Relaxed crystal structures

EuY2S4 (I-42d), relaxed in r2SCAN:
{"group": "I-42d", "cell": {"a": 8.474, "c": 8.411}, "sites": [["Eu", "4a", 0, 0, 0], ["Y", "8d", 0.3777, 0.25, 0.125], ["S", "16e", 0.072, 0.1753, 0.312]]}

Eu2YTaO6 (R-3), relaxed in r2SCAN:
{"group": "R-3", "cell": {"a": 5.879, "c": 14.055}, "sites": [["Y", "3a", 0, 0, 0], ["Ta", "3b", 0, 0, 0.5], ["Eu", "6c", 0, 0, 0.2582], ["O", "18f", 0.262, 0.3599, 0.085]]}

NaEuYF6 (P3), relaxed in r2SCAN:
{"group": "P3", "cell": {"a": 6.104, "c": 3.637}, "sites": [["Na", "1a", 0, 0, 0.47], ["Eu", "1b", "1/3", "2/3", 0.2573], ["Y", "1c", "2/3", "1/3", 0.7699], ["F", "3d", 0.4042, 0.3007, 0.2683], ["F", "3d", 0.6294, 0.6856, 0.7603]]}

EuYBeF7 (R3), relaxed in r2SCAN:
{"group": "R3", "cell": {"a": 6.293, "c": 11.465}, "sites": [["Y", "3a", 0, 0, 0], ["Be", "3a", 0, 0, 0.321], ["Eu", "3a", 0, 0, 0.6711], ["F", "3a", 0, 0, 0.1871], ["F", "9b", 0.252, 0.2195, 0.3641], ["F", "9b", 0.3003, 0.0854, 0.8849]]}

LiEuYF6 (P312), relaxed in r2SCAN:
{"group": "P312", "cell": {"a": 5.472, "c": 5.314}, "sites": [["Eu", "1a", 0, 0, 0], ["Li", "1d", "1/3", "2/3", 0.5], ["Y", "1f", "2/3", "1/3", 0.5], ["F", "6l", 0.3474, 0.9854, 0.281]]}

EuYF5 (P4/nbm), relaxed in r2SCAN:
{"group": "P4/nbm", "origin": 2, "cell": {"a": 5.33, "c": 6.431}, "sites": [["Y", "2a", 0.25, 0.25, 0], ["Eu", "2d", 0.75, 0.25, 0.5], ["F", "2b", 0.25, 0.25, 0.5], ["F", "8m", 0.0595, 0.9405, 0.1844]]}

EuYClF4 (P4/nmm), relaxed in r2SCAN:
{"group": "P4/nmm", "origin": 2, "cell": {"a": 5.387, "c": 8.43}, "sites": [["Eu", "2c", 0.25, 0.25, 0.346], ["Y", "2a", 0.75, 0.25, 0], ["Cl", "2b", 0.75, 0.25, 0.5], ["F", "8j", 0.0073, 0.0073, 0.1489]]}

EuYBrF4 (P4/nmm), relaxed in r2SCAN:
{"group": "P4/nmm", "origin": 2, "cell": {"a": 5.423, "c": 8.855}, "sites": [["Eu", "2c", 0.25, 0.25, 0.3275], ["Y", "2a", 0.75, 0.25, 0], ["Br", "2b", 0.75, 0.25, 0.5], ["F", "8j", 0.0078, 0.0078, 0.1412]]}

EuYIF4 (P4/nmm), relaxed in r2SCAN:
{"group": "P4/nmm", "origin": 2, "cell": {"a": 5.498, "c": 9.371}, "sites": [["Eu", "2c", 0.25, 0.25, 0.3061], ["Y", "2a", 0.75, 0.25, 0], ["I", "2b", 0.75, 0.25, 0.5], ["F", "8j", 0.0089, 0.0089, 0.1323]]}

EuYBrF4 (I4/mmm), relaxed in r2SCAN:
{"group": "I4/mmm", "cell": {"a": 5.418, "c": 17.717}, "sites": [["Y", "4c", 0, 0.5, 0], ["Eu", "4e", 0, 0, 0.1636], ["Br", "4d", 0, 0.5, 0.25], ["F", "16m", 0.2434, 0.2434, 0.0707]]}

EuYBrF4 (Pmma), relaxed in r2SCAN:
{"group": "Pmma", "cell": {"a": 7.692, "b": 3.923, "c": 8.754}, "sites": [["Y", "2a", 0, 0, 0], ["Br", "2c", 0, 0, 0.5], ["Eu", "2f", 0.25, 0.5, 0.3396], ["F", "2e", 0.25, 0, 0.1696], ["F", "2e", 0.25, 0, 0.8807], ["F", "4j", 0.0275, 0.5, 0.1388]]}
